Relaxed surfaces of PdPt9 (P4/m)

Miller indices refer to the conventional cell with roughly a = 6.2 Å, c = 3.9 Å. A slab's termination, or an adsorbate's site, needn't be the most stable one. Unless it was free, the lattice is the bulk crystal's, which may come from another functional.

A (121) slab (5 Pd and 45 Pt atoms, net moment 17.9 μB), relaxed in r2SCAN:
50
Lattice="7.3639 0 0 -3.1437 9.1122 0 0 0 23.3907" pbc="T T F"
Pd 0.009 0.017 7.086
Pt 1.071 5.477 7.149
Pt 2.649 0.934 7.157
Pt 5.253 1.84 7.163
Pt 0.532 2.76 7.162
Pt 3.155 3.655 7.154
Pt -1.569 4.563 7.152
Pt 3.7 6.371 7.162
Pt -1.03 7.286 7.159
Pt 1.571 8.204 7.168
Pt -0.514 1.517 9.422
Pt 0.015 4.256 9.444
Pt 5.263 6.076 9.446
Pt 3.184 7.916 9.416
Pt -1.565 8.817 9.42
Pt 4.21 0.619 9.45
Pd 2.115 2.44 9.45
Pt 4.743 3.35 9.454
Pt 2.636 5.174 9.455
Pt 0.541 6.997 9.464
Pt 5.792 0.31 11.695
Pt 1.066 1.217 11.682
Pt 3.691 2.131 11.709
Pt -1.047 3.039 11.69
Pt 1.59 3.958 11.701
Pd 4.22 4.866 11.695
Pt -0.513 5.775 11.69
Pt 2.123 6.694 11.7
Pt -2.614 7.602 11.682
Pt 0.01 8.516 11.709
Pt 0.011 0.002 13.94
Pt 0.536 2.736 13.927
Pt 3.177 3.657 13.945
Pt -1.56 4.559 13.935
Pt 1.062 5.477 13.947
Pt 3.698 6.383 13.937
Pd -1.039 7.293 13.94
Pt 2.641 0.916 13.971
Pt 5.256 1.817 13.974
Pt 1.59 8.216 13.968
Pt -0.495 1.529 16.223
Pt 2.106 2.447 16.232
Pt 4.741 3.362 16.228
Pt 0.005 4.255 16.242
Pt 2.645 5.169 16.238
Pt -2.078 6.077 16.237
Pt 0.544 6.972 16.229
Pt 3.188 7.893 16.228
Pt -1.573 8.799 16.233
Pd 4.211 0.603 16.305

A (111) slab (8 Pd and 72 Pt atoms), relaxed in r2SCAN:
80
Lattice="7.3639 0 0 3.1437 14.1101 0 0 0 26.0218" pbc="T T F"
Pd 7.129 0.028 7.296
Pt 5.566 2.274 7.635
Pt 3.451 9.355 7.641
Pt 4.064 4.497 7.891
Pt 9.307 11.633 7.863
Pt 2.583 6.841 8.122
Pt 7.745 13.857 8.083
Pt 3.042 2.018 8.309
Pt 8.311 9.134 8.329
Pt 1.522 4.409 8.559
Pt 6.74 11.404 8.572
Pt 7.339 6.684 8.79
Pt 5.177 13.693 8.763
Pt 5.738 8.904 8.958
Pt 0.512 1.918 9.051
Pt 6.342 4.2 9.323
Pt 4.202 11.221 9.364
Pt 4.783 6.45 9.663
Pt 9.972 13.461 9.857
Pd 5.252 1.623 10.185
Pd 3.157 8.665 10.189
Pt 3.711 3.883 10.464
Pt 8.929 10.915 10.467
Pt 2.122 6.135 10.717
Pt 7.32 13.183 10.709
Pt 7.848 8.39 10.943
Pt 2.601 1.338 10.962
Pt 1.035 3.606 11.188
Pt 6.262 10.63 11.198
Pt 6.817 5.88 11.465
Pt 4.718 12.925 11.501
Pt 7.375 1.14 11.823
Pt 5.264 8.157 11.799
Pt 5.81 3.438 12.164
Pt 3.678 10.464 12.167
Pt 4.226 5.7 12.458
Pt 9.456 12.737 12.453
Pt 4.751 0.899 12.739
Pt 2.641 7.942 12.752
Pd 3.159 3.164 13.005
Pd 8.382 10.176 13.017
Pt 1.537 5.398 13.27
Pt 6.79 12.441 13.283
Pt 2.085 0.603 13.569
Pt 7.315 7.641 13.564
Pt 7.863 2.876 13.855
Pt 5.731 9.902 13.858
Pt 6.277 5.184 14.222
Pt 4.166 12.201 14.199
Pt 6.823 0.416 14.521
Pt 4.724 7.46 14.557
Pt 5.279 2.71 14.824
Pt 3.143 9.735 14.834
Pt 3.693 4.95 15.079
Pt 8.94 12.003 15.06
Pt 4.221 0.157 15.313
Pt 2.056 7.205 15.305
Pt 2.612 2.425 15.555
Pt 7.83 9.457 15.558
Pd 8.384 4.676 15.833
Pd 6.29 11.717 15.837
Pt 4.713 13.989 16.165
Pt 6.758 6.891 16.359
Pt 7.339 2.119 16.658
Pt 5.199 9.14 16.699
Pt 3.666 11.423 16.971
Pt 5.803 4.436 17.063
Pt 4.202 6.657 17.232
Pt 9.508 13.758 17.259
Pt 4.801 1.936 17.45
Pt 2.656 8.932 17.463
Pt 3.23 4.206 17.693
Pt 8.499 11.322 17.713
Pt 1.595 6.499 17.9
Pt 6.94 13.594 17.939
Pt 7.477 8.844 18.131
Pt 2.235 1.707 18.159
Pt 8.09 3.986 18.381
Pt 5.976 11.066 18.387
Pd 4.412 13.312 18.726

A (100) slab (4 Pd and 36 Pt atoms), relaxed in r2SCAN:
40
Lattice="6.22 0 0 0 7.8837 0 0 0 26.72" pbc="T T F"
Pd 0.018 0 7.325
Pt 1.83 1.922 7.949
Pt 1.83 5.962 7.949
Pt 3.672 0 8.426
Pt 3.566 3.942 8.413
Pt 5.447 2.054 8.855
Pt 5.447 5.83 8.855
Pt 1.097 3.942 9.52
Pt 1.197 0 9.708
Pt 3.134 1.985 10.317
Pt 3.134 5.899 10.317
Pt 5.002 0 10.882
Pt 4.995 3.942 10.86
Pt 0.614 2 11.466
Pt 0.614 5.884 11.466
Pt 2.471 0 12.118
Pt 2.472 3.942 12.119
Pt 4.357 1.976 12.753
Pt 4.357 5.908 12.753
Pd 6.219 0 13.348
Pd 0.001 3.942 13.372
Pt 1.863 1.966 13.967
Pt 1.863 5.918 13.967
Pt 3.748 0 14.601
Pt 3.749 3.942 14.601
Pt 5.606 1.942 15.254
Pt 5.606 5.942 15.254
Pt 1.218 3.942 15.838
Pt 1.225 0 15.86
Pt 3.086 1.957 16.403
Pt 3.086 5.927 16.403
Pt 5.023 3.942 17.012
Pt 5.123 0 17.2
Pt 0.773 1.888 17.865
Pt 0.773 5.996 17.865
Pt 2.654 0 18.307
Pt 2.548 3.942 18.294
Pt 4.39 2.02 18.771
Pt 4.39 5.864 18.771
Pd 6.202 3.942 19.395

A (201) slab (5 Pd and 45 Pt atoms), relaxed in r2SCAN with the first 18 atoms held:
50
Lattice="6.22 0 0 0 10.042 0 0 0 26.2421" pbc="T T F"
Pt 3.743 6.956 11.051
Pt 4.352 4.254 11.294
Pt 4.982 1.56 11.527
Pt 5.594 8.894 11.777
Pd 0 6.189 12.023
Pt 0.626 3.485 12.269
Pt 1.238 0.777 12.52
Pt 1.868 8.125 12.752
Pt 2.477 5.422 12.995
Pt 3.11 2.716 13.244
Pt 3.743 0.009 13.493
Pt 4.352 7.349 13.736
Pt 4.982 4.655 13.968
Pt 5.594 1.947 14.219
Pd 0 9.284 14.465
Pt 0.626 6.58 14.711
Pt 1.238 3.871 14.961
Pt 1.868 1.177 15.194
Pd 0.172 10.019 7.291
Pt 0.789 7.296 7.599
Pt 1.387 4.654 7.809
Pt 1.965 1.938 7.97
Pt 2.582 9.267 8.127
Pt 3.21 6.545 8.331
Pt 3.774 3.799 8.566
Pt 4.385 1.122 8.753
Pt 4.967 8.452 8.987
Pt 5.553 5.72 9.238
Pd 6.182 3.042 9.484
Pt 0.612 0.38 9.871
Pt 1.236 7.725 10.159
Pt 1.855 5.027 10.39
Pt 2.489 2.324 10.602
Pt 3.137 9.669 10.826
Pt 2.442 8.506 15.433
Pt 3.091 5.807 15.645
Pt 3.753 3.113 15.862
Pt 4.347 0.4 16.092
Pt 4.979 7.751 16.318
Pt 5.635 5.091 16.761
Pd 0.036 2.414 16.997
Pt 0.647 9.756 17.246
Pt 1.188 6.985 17.559
Pt 1.838 4.348 17.684
Pt 2.402 1.622 17.903
Pt 2.981 8.902 18.129
Pt 3.678 6.207 18.301
Pt 4.21 3.482 18.459
Pt 4.807 0.815 18.658
Pt 5.401 8.209 18.851
